Relaxed surfaces of Hf2Nb3TiO9N3 (P21)

Miller indices refer to the conventional cell with roughly a = 14.7 Å, b = 5.1 Å, c = 5.5 Å, beta = 90.3°. A slab's termination, or an adsorbate's site, needn't be the most stable one. Unless it was free, the lattice is the bulk crystal's, which may come from another functional.

A (001) slab (8 Hf, 12 N, 12 Nb, 36 O and 4 Ti atoms), relaxed in r2SCAN with the first 35 atoms held:
72
Lattice="5.08 0 0 0 14.4023 0 0 0 25.2703" pbc="T T F"
O 2.992 9.587 10.432
O 4.685 11.817 10.447
N 2.987 0.073 10.474
O 4.837 2.275 10.474
O 2.763 4.911 10.522
O 4.57 7.039 10.578
Ti 1.221 5.972 10.877
Hf 1.316 10.701 10.92
Nb 1.343 1.088 10.958
Hf 3.856 3.608 11.622
Nb 3.883 13.221 11.584
Ti 3.761 8.337 11.665
O 2.03 7.27 11.964
O 0.223 9.398 12.019
O 2.145 2.492 12.094
O 0.452 4.722 12.11
O 2.297 12.034 12.068
N 0.447 14.236 12.068
O 2.784 9.415 13.16
O 4.679 2.484 13.325
N 4.567 7.272 13.335
O 4.832 12.018 13.261
N 2.986 14.229 13.299
O 2.99 4.68 13.364
Nb 1.183 8.206 13.672
Hf 1.277 3.595 13.818
Nb 1.328 13.229 13.755
Nb 3.868 1.049 14.447
Hf 3.817 10.683 14.384
Nb 3.723 6.072 14.53
O 0.45 9.599 14.838
N 0.446 0.049 14.903
O 2.292 2.26 14.941
N 2.027 7.006 14.867
O 2.139 11.794 14.877
O 2.659 9.506 7.542
N 4.802 7.166 7.624
O 5.021 12 7.6
N 2.78 14.325 7.573
O 4.87 2.386 7.667
O 2.716 4.778 7.712
Nb 1.255 8.294 8.168
Nb 1.316 13.204 8.255
Hf 1.228 3.58 8.388
Nb 3.821 1.052 8.663
Nb 3.742 6.078 8.736
Hf 3.829 10.718 8.68
N 0.393 0.057 9.234
N 2.095 7.081 9.243
O 0.388 9.614 9.234
O 2.327 2.279 9.308
O 2.207 11.831 9.272
O 0.191 4.891 9.415
O 0.106 4.755 15.105
O 4.765 11.802 16.05
N 2.961 0.041 16.137
O 4.903 2.23 16.111
O 2.949 9.581 16.071
O 2.673 4.912 16.163
O 4.674 7.072 16.186
Hf 1.319 10.707 16.638
Nb 1.347 1.083 16.742
Ti 1.264 6.059 16.726
Hf 3.922 3.659 16.998
Ti 3.803 8.34 17.118
Nb 3.917 13.186 17.09
O 2.431 2.4 17.688
O 2.326 7.252 17.676
O 0.09 9.433 17.69
O 2.513 11.961 17.718
O 0.225 4.916 17.763
N 0.29 14.297 17.791

A (101) slab (8 Hf, 12 N, 12 Nb, 36 O and 4 Ti atoms), relaxed in r2SCAN:
72
Lattice="5.08 0 0 0 15.4458 0 0 0 25.4229" pbc="T T F"
O 4.647 14.99 7.498
O 2.883 7.369 7.584
N 0.789 2.471 7.835
O 1.667 10.228 7.895
O 2.54 12.789 8.236
Nb 0.754 0.728 8.319
O 5.06 5.144 8.279
Ti 1.822 8.522 8.404
Nb 1.18 3.897 9.122
Hf 3.864 6.422 9.088
Hf 3.756 14.025 9.081
O 2.338 0.075 9.162
O 0.322 7.837 9.192
Nb 1.316 11.649 9.188
N 3.055 3.158 9.285
N 4.528 10.914 9.344
O 0.49 13.433 9.831
O 2.104 5.734 9.891
O 4.897 0.536 10.044
O 2.784 8.345 10.069
Nb 3.767 2.311 10.694
N 0.483 3.229 10.765
Nb 3.82 10.079 10.772
N 2.028 10.989 10.802
O 4.617 6.163 11.102
O 3.026 13.785 11.077
Hf 1.229 7.257 11.169
Hf 1.367 14.936 11.211
O 2.333 1.186 11.662
O 0.224 9.005 11.751
N 3.001 3.701 12.05
O 4.584 11.472 12.118
O 4.88 1.547 12.723
Nb 1.258 2.919 12.676
Nb 3.798 5.262 12.747
O 2.34 6.635 12.7
Ti 1.264 10.568 12.662
O 0.22 14.184 12.653
O 2.76 9.443 12.769
Ti 3.804 13.06 12.761
O 2.044 12.155 13.304
N 0.461 4.481 13.373
O 2.764 14.623 13.672
O 4.873 6.996 13.76
Hf 3.907 8.691 14.212
Hf 3.769 0.925 14.253
O 2.077 2.019 14.321
O 0.486 9.843 14.346
N 4.568 12.639 14.621
N 3.023 4.953 14.658
Nb 1.227 5.871 14.729
Nb 1.28 13.549 14.651
O 2.357 7.646 15.379
O 0.244 15.283 15.354
O 4.644 2.448 15.532
O 3.03 10.194 15.592
N 0.515 5.024 16.137
N 1.988 12.713 16.079
O 2.862 0.344 16.231
Nb 3.856 11.979 16.235
Hf 1.324 1.76 16.335
Nb 3.72 4.285 16.301
O 4.878 8.107 16.261
Hf 1.216 9.603 16.342
Ti 4.362 15.106 17.019
O 2.52 3.038 17.144
Nb 3.294 7.454 17.104
O 0 10.839 17.187
O 4.207 13.4 17.528
N 3.329 5.711 17.588
O 0.343 0.812 17.839
O 2.107 8.638 17.924

A (301) slab (12 Hf, 18 N, 18 Nb, 54 O and 6 Ti atoms), relaxed in r2SCAN:
108
Lattice="5.08 0 0 0 22.2061 0 0 0 25.2973" pbc="T T F"
O 1.011 1.559 7.12
O 1.524 5.388 7.221
N 1.036 8.922 7.179
O 1.536 12.669 7.212
O 1.487 20.105 7.213
O 1.01 16.577 7.291
Nb 1.474 10.777 7.817
Nb 1.061 21.925 7.802
Hf 1.344 3.449 7.857
Nb 1.092 7.199 7.921
Hf 1.21 14.614 7.865
Ti 1.444 18.299 7.905
N 3.232 10.327 8.274
O 3.1 17.907 8.348
N 4.377 21.553 8.265
O 4.446 6.73 8.393
O 4.52 14.151 8.427
O 3.081 2.948 8.474
N 1.867 0.051 9.507
O 0.329 3.738 9.514
O 2.173 14.95 9.532
O 0.58 18.65 9.535
O 1.988 7.489 9.608
N 0.644 11.038 9.55
Nb 3.933 10.346 9.992
Nb 3.649 21.577 9.984
Ti 3.756 2.933 10.192
Hf 3.886 17.777 10.172
Hf 3.749 6.588 10.282
Nb 3.887 13.939 10.25
O 4.505 1.223 10.434
O 2.833 4.774 10.388
N 3.075 12.229 10.4
O 4.792 15.989 10.416
O 3.014 19.743 10.396
O 4.644 8.508 10.458
O 2.024 2.405 11.138
N 0.498 13.549 11.192
O 0.42 6.109 11.272
O 2.372 9.845 11.296
O 2.159 17.323 11.258
O 0.176 21.104 11.265
Ti 1.153 0.739 11.378
Nb 1.38 11.867 11.379
Hf 1.309 19.439 11.532
Nb 1.214 4.351 11.556
Hf 1.241 8.24 11.619
Nb 1.321 15.574 11.555
O 2.685 21.999 11.98
N 4.585 3.488 12.052
O 4.917 10.734 12.06
N 3.004 14.592 12.052
O 4.738 18.327 12.083
O 2.899 7.107 12.155
O 0.359 0.847 13.143
N 2.045 4.465 13.245
O 2.198 11.833 13.214
N 0.464 15.568 13.245
O 2.377 19.426 13.237
O 0.145 8.16 13.317
Nb 3.754 3.602 13.741
Nb 3.861 14.585 13.743
Hf 3.781 21.919 13.679
Hf 3.849 10.72 13.765
Ti 3.693 7.214 13.919
Nb 3.92 18.292 13.919
O 2.96 1.844 14.026
O 2.716 9.055 14.032
O 4.699 12.837 14.039
O 4.912 20.314 14.001
N 3.038 16.61 14.105
O 4.564 5.548 14.159
O 2.104 21.651 14.839
O 0.293 3.18 14.909
O 1.965 6.731 14.863
O 0.474 10.416 14.901
O 2.252 14.171 14.881
N 0.535 17.93 14.898
Hf 1.209 1.365 15.016
Nb 1.347 16.221 15.047
Ti 1.216 5.021 15.105
Hf 1.346 12.382 15.125
Nb 1.109 8.583 15.314
Nb 1.393 19.813 15.306
O 4.528 0.465 15.689
N 3.184 19.122 15.747
O 2.869 4.215 15.783
N 4.407 7.903 15.79
O 3.12 11.509 15.762
O 4.713 15.21 15.766
O 0.541 5.005 16.823
O 1.906 1.223 16.904
O 0.56 12.253 16.949
O 1.98 16.009 16.87
N 1.837 8.607 17.032
N 0.692 19.833 17.023
Nb 3.632 0.755 17.376
Hf 3.884 4.504 17.44
Ti 3.984 11.86 17.392
Hf 3.75 15.546 17.432
Nb 3.601 8.235 17.495
Nb 4.014 19.382 17.48
O 3.55 13.582 18.006
O 4.064 2.565 18.076
O 4.027 10.055 18.084
O 4.076 17.491 18.085
N 3.576 21.238 18.118
O 3.551 6.394 18.177

A (201) slab (12 Hf, 18 N, 18 Nb, 54 O and 6 Ti atoms), relaxed in r2SCAN with the first 39 atoms held:
108
Lattice="5.08 0 0 0 18.2702 0 0 0 28.2198" pbc="T T F"
O 4.57 2.535 11.747
Ti 3.761 4.228 11.796
Hf 1.277 16.627 11.962
O 0.244 0.11 12.137
O 2.139 8.931 12.175
O 2.784 6 12.301
O 4.679 15.45 12.263
Hf 3.817 7.754 12.476
Ti 1.221 1.883 12.642
O 2.03 3.575 12.691
N 0.447 12.591 12.919
O 2.763 0.831 13.022
O 4.685 9.688 13.146
Nb 3.883 11.494 13.168
Nb 1.183 5.369 13.452
O 0.45 7.184 13.505
O 2.292 16.275 13.67
N 4.567 4.426 13.766
N 2.986 13.348 13.89
Nb 3.868 15.019 14.033
Hf 1.316 9.105 14.208
O 2.297 10.862 14.283
O 0.452 1.666 14.385
O 2.992 7.927 14.515
O 4.837 17.002 14.617
Hf 3.856 0.489 14.692
Nb 1.328 12.845 14.867
N 0.446 14.516 15.01
N 2.027 5.167 15.134
O 4.832 11.589 15.23
O 2.99 2.409 15.395
Nb 3.723 4.225 15.448
Nb 1.343 16.37 15.732
O 2.145 18.176 15.755
O 0.223 8.763 15.879
N 2.987 15.273 15.981
O 4.57 6.018 16.209
Ti 3.761 7.711 16.258
Hf 1.277 1.839 16.424
O 0.395 15.405 7.404
O 2.6 2.657 7.696
O 4.999 12.155 7.711
O 2.231 5.542 7.783
O 1.619 0.082 7.948
Hf 3.604 4.229 8.201
Hf 1.1 13.677 8.188
Ti 1.285 16.656 8.379
O 4.67 6.347 8.503
N 0.158 9.428 8.621
O 2.63 15.382 8.625
O 0.406 3.709 8.849
Nb 1.282 1.819 8.88
Nb 3.985 8.08 9.015
N 2.847 9.874 9.137
O 2.613 12.709 9.051
Nb 4.131 11.373 9.227
N 4.549 1.08 9.287
Hf 1.255 5.623 9.515
O 2.196 7.463 9.796
O 0.075 13.717 9.891
O 0.378 16.51 9.98
O 2.912 4.418 10.06
Nb 1.365 9.442 10.249
Hf 3.79 15.323 10.282
N 0.5 11.164 10.544
N 2.006 1.675 10.608
O 4.8 8.056 10.746
O 2.934 17.153 10.819
Nb 3.773 0.804 10.89
O 0.187 5.265 11.343
Nb 1.484 12.769 11.337
O 2.169 14.649 11.329
N 3.074 11.704 11.458
O 0.294 3.587 16.551
O 2.054 12.456 16.685
O 4.717 0.719 16.834
O 2.712 9.537 16.798
Hf 3.715 11.292 16.893
Ti 1.188 5.292 17.14
O 2.021 7.055 17.123
N 0.448 16.189 17.384
O 4.661 13.155 17.537
O 2.851 4.362 17.576
Nb 3.876 15.008 17.669
Nb 1.177 8.668 17.921
O 2.326 1.584 18.17
N 4.462 7.92 18.217
O 0.209 10.629 18.212
N 3.124 16.751 18.518
O 0.489 5.104 18.743
Hf 1.2 12.848 18.776
Nb 3.985 0.254 18.908
O 2.559 14.328 18.908
O 2.898 11.486 19.015
Nb 1.315 16.257 19.129
Hf 3.846 4.167 19.278
O 4.849 2.336 19.366
O 0.236 14.701 19.507
N 1.876 8.386 19.608
N 0.565 17.922 19.717
Nb 1.628 1.69 19.931
Nb 3.619 7.714 19.917
Ti 4.356 10.784 19.884
O 3.578 5.901 20.349
O 2.358 3.309 20.431
O 0.349 12.056 20.431
N 3.011 0.538 20.486
O 4.264 9.239 20.893

A (10-1) slab (8 Hf, 12 N, 12 Nb, 36 O and 4 Ti atoms), relaxed in r2SCAN with the first 28 atoms held:
72
Lattice="5.08 0 0 0 15.5035 0 0 0 25.2158" pbc="T T F"
O 0.223 7.471 10.646
O 2.292 15.263 10.759
N 4.567 5.012 11.094
N 2.987 12.763 11.06
Nb 3.883 11.189 11.636
Nb 1.183 5.759 11.749
O 2.784 7.071 11.714
O 2.297 9.908 11.653
O 0.244 2.146 11.804
Nb 3.723 3.458 11.769
Nb 1.343 13.531 11.882
O 4.837 14.812 11.864
N 2.027 4.205 12.424
N 0.447 11.958 12.457
O 4.832 9.457 12.758
O 2.763 1.746 12.872
O 0.45 6.629 13.343
Hf 3.817 7.805 13.316
Hf 3.856 0.131 13.42
O 2.145 14.423 13.452
Ti 1.221 2.604 13.589
N 2.986 11.502 13.601
O 4.57 3.706 13.701
Nb 1.328 10.404 13.66
O 2.139 8.659 14.18
O 0.452 0.99 14.281
O 2.992 6.131 14.495
O 4.679 13.966 14.596
O 0.244 11.515 7.539
O 2.395 3.853 7.573
O 0.695 8.713 8.215
O 1.983 1.052 8.295
Hf 4.316 9.919 8.306
N 2.863 13.502 8.295
Hf 3.418 2.298 8.371
O 4.788 5.732 8.38
Ti 1.111 4.551 8.643
Nb 1.501 12.266 8.747
O 0.201 3.008 9.049
O 3.226 8.129 9.093
O 2.492 10.626 9.061
O 4.485 0.528 9.192
O 2.112 5.534 9.832
Ti 3.915 6.514 9.783
Nb 3.769 14.266 9.752
N 0.411 13.298 9.922
Hf 1.57 8.844 10.035
Hf 1.09 1.215 10.096
O 4.999 10.353 10.119
O 2.748 2.663 10.201
O 2.201 3.229 15.11
N 0.107 10.812 15.204
Ti 3.896 4.645 15.313
O 4.767 8.101 15.279
Nb 3.655 12.349 15.274
O 2.916 0.502 15.407
Hf 1.461 6.998 15.472
Hf 1.13 14.886 15.543
O 0.298 5.447 16.007
O 2.173 13.279 16.077
N 4.738 3.05 16.413
N 2.748 10.841 16.383
Nb 3.842 9.237 16.543
Nb 3.816 1.46 16.795
O 2.722 5.072 16.828
Nb 1.503 3.606 16.86
O 2.46 7.976 16.909
Nb 0.914 11.294 16.913
O 4.811 12.761 16.944
O 0.12 0.195 17.095
N 2.375 2.234 17.806
N 0.011 9.867 17.788

A (311) slab (16 Hf, 24 N, 24 Nb, 72 O and 8 Ti atoms), relaxed in r2SCAN with the first 60 atoms held:
144
Lattice="7.6057 0 0 2.6321 18.2995 0 0 0 26.5265" pbc="T T F"
N 0.621 1.436 10.998
O 3.952 7.479 11.051
O 7.214 13.588 11.149
Ti 5.244 2.684 11.536
O 8.518 16.613 11.509
Hf 3.193 5.632 11.603
Nb 6.524 11.709 11.579
Nb 9.973 18.083 11.589
O 1.707 4.183 11.696
Nb 8.636 8.759 11.701
N 5.074 10.352 11.692
Hf 4.433 14.878 11.658
O 5.508 0.841 11.773
Nb 2.079 2.268 11.872
O 1.335 6.816 11.894
Nb 3.202 11.446 11.947
Hf 7.441 5.352 11.958
O 4.626 12.904 12.006
Hf 8.734 14.634 11.968
Ti 6.757 17.633 11.969
Nb 5.334 8.51 12.051
O 5.986 15.945 12.4
O 6.681 3.504 12.504
N 2.461 9.693 12.533
O 2.781 0.433 12.68
O 1.827 12.652 12.693
O 5.937 6.425 12.759
O 3.955 2.956 12.911
N 7.182 9.003 13.04
O 2.955 15.187 13.076
O 6.823 11.995 13.53
N 2.698 18.14 13.451
O 3.356 5.745 13.611
O 1.396 2.269 13.826
N 4.57 8.344 13.88
O 7.932 14.51 13.881
O 8.164 5.146 14.026
N 7.466 17.403 13.974
O 3.821 11.255 14.125
Ti 1.851 0.352 14.511
O 5.125 14.281 14.485
Hf 7.406 3.299 14.578
Nb 3.131 9.376 14.555
Hf 8.646 12.545 14.634
Nb 6.58 15.751 14.564
O 5.919 1.851 14.672
Nb 5.243 6.427 14.676
N 1.681 8.02 14.668
O 4.747 16.808 14.748
Nb 8.924 18.235 14.848
Hf 4.048 3.019 14.934
O 5.548 4.484 14.87
Nb 7.415 9.113 14.923
Hf 5.341 12.301 14.943
Ti 3.364 15.3 14.945
Nb 1.941 6.177 15.026
O 8.839 10.571 14.982
O 2.593 13.613 15.376
O 3.288 1.172 15.479
N 6.673 7.36 15.509
N 6.816 4.508 7.562
O 6.006 16.603 7.701
O 2.472 10.411 7.76
N 3.676 12.902 7.852
O 4.379 0.809 7.997
N 3.938 3.659 7.961
O 8.12 6.914 7.968
O 2.99 15.724 8.03
O 7.309 9.767 8.074
N 8.388 12.752 8.437
O 1.581 0.566 8.461
Ti 8.274 5.098 8.492
O 5.029 6.591 8.53
Nb 3.135 2.093 8.6
O 1.241 3.069 8.624
Nb 2.394 14.039 8.648
Hf 6.57 7.965 8.671
O 4.683 9.173 8.652
Nb 4.099 11.228 8.671
Hf 7.59 17.306 8.713
Nb 5.408 4.521 8.768
Hf 4.463 16.869 8.834
Nb 8.611 10.792 8.882
O 8.07 15.251 8.958
Hf 3.255 7.64 9.11
Ti 7.647 1.67 9.196
Nb 6.737 13.697 9.229
O 9.367 18.278 9.344
N 5.852 12.045 9.493
O 2.512 5.876 9.558
O 6.154 2.736 9.724
O 5.204 14.909 9.735
O 1.728 8.802 9.829
O 7.218 5.298 9.989
N 2.882 11.454 10.101
O 6.276 17.49 10.181
N 3.425 2.161 10.519
O 6.735 8.072 10.642
O 2.604 14.277 10.59
O 4.737 4.578 10.874
N 7.913 10.698 10.89
O 3.668 16.818 10.899
O 9.674 16.363 15.641
O 2.577 4.085 15.739
O 6.087 10.334 15.678
O 0.579 0.627 15.915
N 3.831 6.623 16.02
O 7.203 12.851 16.06
N 6.917 15.792 16.414
O 3.466 9.698 16.465
O 7.634 3.426 16.554
O 4.516 12.217 16.837
O 8.244 18.211 16.77
N 1.187 6.01 16.873
O 4.735 2.779 17.016
N 4.09 15.022 17.141
O 8.049 8.913 17.333
Nb 3.078 13.494 17.283
Hf 3.968 1.022 17.393
Nb 7.244 7.058 17.366
Hf 5.304 10.259 17.727
Ti 8.784 16.434 17.68
Nb 1.993 4.178 17.763
O 9.314 11.941 17.821
Hf 0.657 0.699 17.904
Nb 4.086 6.719 17.936
Ti 7.553 12.878 17.902
O 9.044 14.46 17.884
Nb 5.844 15.856 17.921
O 5.178 17.804 17.937
O 2.232 2.075 18.028
O 5.532 8.272 18.043
Hf 2.224 9.809 17.993
Nb 6.628 3.714 18.133
N 6.006 5.727 18.055
O 6.763 11.406 18.503
O 2.543 17.23 18.48
N 3.353 5.07 18.604
O 2.819 7.975 18.603
O 6.376 14.165 18.639
O 6.759 1.804 18.655
O 7.423 16.657 18.846
N 8.138 4.158 19.047
O 3.816 10.511 18.953

A (31-1) slab (16 Hf, 24 N, 24 Nb, 72 O and 8 Ti atoms), relaxed in r2SCAN with the first 57 atoms held:
144
Lattice="7.6057 0 0 -2.5146 18.3647 0 0 0 26.5577" pbc="T T F"
O 2.781 11.1 11.074
O -0.849 17.273 11.198
Nb -0.265 9.886 11.449
Nb 0.971 0.772 11.645
Hf 5.194 6.857 11.617
O 3.716 8.307 11.649
Ti 1.851 12.86 11.583
O 0.562 14.261 11.641
N 7.123 2.131 11.722
Nb 3.073 3.691 11.714
Hf 4.013 15.962 11.698
N 0.066 11.71 11.831
O 3.372 5.654 11.893
Hf 1.889 7.101 11.927
Nb 5.275 1.054 11.97
Ti 4.125 10.151 11.977
Nb -0.25 3.987 12.056
Nb -1.314 13.09 12.066
Hf 0.655 16.242 12.053
O 4.176 17.941 12.058
O 1.087 8.931 12.496
O -1.997 14.99 12.523
N 4.511 2.793 12.56
N 4.834 12.045 12.669
O 1.378 18.205 12.738
O 0.369 6.059 12.752
O 5.886 9.465 12.86
N 1.622 3.483 13.059
O 2.526 15.714 13.128
O 2.115 12.659 13.43
O 1.276 0.505 13.579
O 5.387 6.732 13.618
O 3.354 10.174 13.718
N 6.615 4.146 13.898
O 2.588 7.341 14.023
O -0.612 13.445 14.039
O -0.105 16.34 13.977
O 5.879 1.254 14.163
Nb 3.948 12.232 14.414
Ti -1.542 15.206 14.548
Nb 5.184 3.118 14.61
Hf 1.801 9.203 14.582
O 0.323 10.653 14.614
O 4.775 16.607 14.606
N 3.73 4.477 14.687
Nb -0.32 6.037 14.679
Hf 0.62 18.308 14.663
N 4.279 14.056 14.796
Nb 1.882 3.4 14.935
O -0.021 8 14.858
Hf 6.102 9.446 14.892
Ti 0.732 12.497 14.941
Hf 7.383 0.223 15.018
O 3.297 1.923 15.023
Nb 3.963 6.333 15.021
Nb 2.899 15.436 15.031
O 5.3 11.277 15.461
O 1.138 7.919 7.587
O 5.511 14.144 7.697
O 4.496 2.065 7.76
O 2.437 5.593 7.812
N 3.142 17.889 7.871
O 1.724 2.707 8.077
O 6.031 8.851 8.082
O -1.085 11.627 8.079
O 2.541 15.066 8.07
O -0.577 5.93 8.533
Nb 2.729 7.411 8.488
N 3.301 9.369 8.509
N 0.307 18.09 8.501
Nb 6.082 1.181 8.64
O 6.714 3.338 8.6
Ti 5.256 10.509 8.641
O 3.846 11.932 8.608
Hf 0.939 4.499 8.654
Hf -0.491 13.513 8.675
Nb 1.873 16.715 8.7
Ti -0.271 7.936 8.835
Nb 3.024 1.692 8.904
Hf 4.006 13.962 8.921
O 0.004 15.56 8.863
Hf 5.311 4.781 9.088
Nb 2.174 10.751 9.251
O 1.329 12.598 9.334
Nb -1.332 17.186 9.283
O 4.408 6.592 9.417
N 0.258 0.424 9.478
N 0.585 9.739 9.681
O 3.738 3.694 9.799
O 4.767 15.905 9.766
O 1.613 7.15 9.962
N 4.923 1.036 10.122
O -1.743 13.401 10.194
O 5.453 10.349 10.486
O 1.143 4.421 10.621
O 2.136 16.551 10.609
O -0.923 7.843 10.731
N 2.343 1.787 10.897
O 5.952 4.968 10.989
O 3.225 13.995 10.963
N 1.175 5.161 15.526
O 2.199 17.378 15.5
O 0.587 2.169 15.729
O 4.61 8.394 15.694
N 1.494 14.408 15.702
O 2.506 11.722 15.779
N 5.899 5.866 16.006
O -0.848 17.966 16.065
O -1.2 15.039 16.327
O 5.57 2.814 16.478
O 2.056 9.051 16.545
O 0.05 12.456 16.618
O 6.676 0.25 16.934
N 3.257 6.481 16.865
O -0.876 9.764 17.001
O 3.596 15.798 16.99
Ti 2.533 17.532 17.346
O 2.555 3.587 17.409
Nb 1.709 5.416 17.407
Hf 5.988 11.579 17.441
Nb 0.616 14.465 17.581
O 3.958 0.587 17.705
Nb 4.049 8.325 17.748
O 4.389 12.96 17.664
Ti 5.152 14.871 17.733
Hf -0.127 2.14 17.822
Hf 2.668 11.745 17.774
Nb 6.18 5.779 17.939
Hf 4.359 2.692 18.029
O 0.028 4.189 18.017
O 4.243 10.42 18.011
N 0.987 16.383 18
Nb -0.642 17.642 17.98
N 0.468 6.74 18.096
Nb 1.051 8.793 18.136
O 1.888 13.498 18.474
O -0.969 13.723 18.476
O 1.319 0.99 18.645
O 4.936 4.535 18.636
N 5.42 7.429 18.574
N -1.873 16.416 18.597
O 1.17 10.667 18.653
O 5.951 2.018 19.007
N 2.582 8.332 19.017
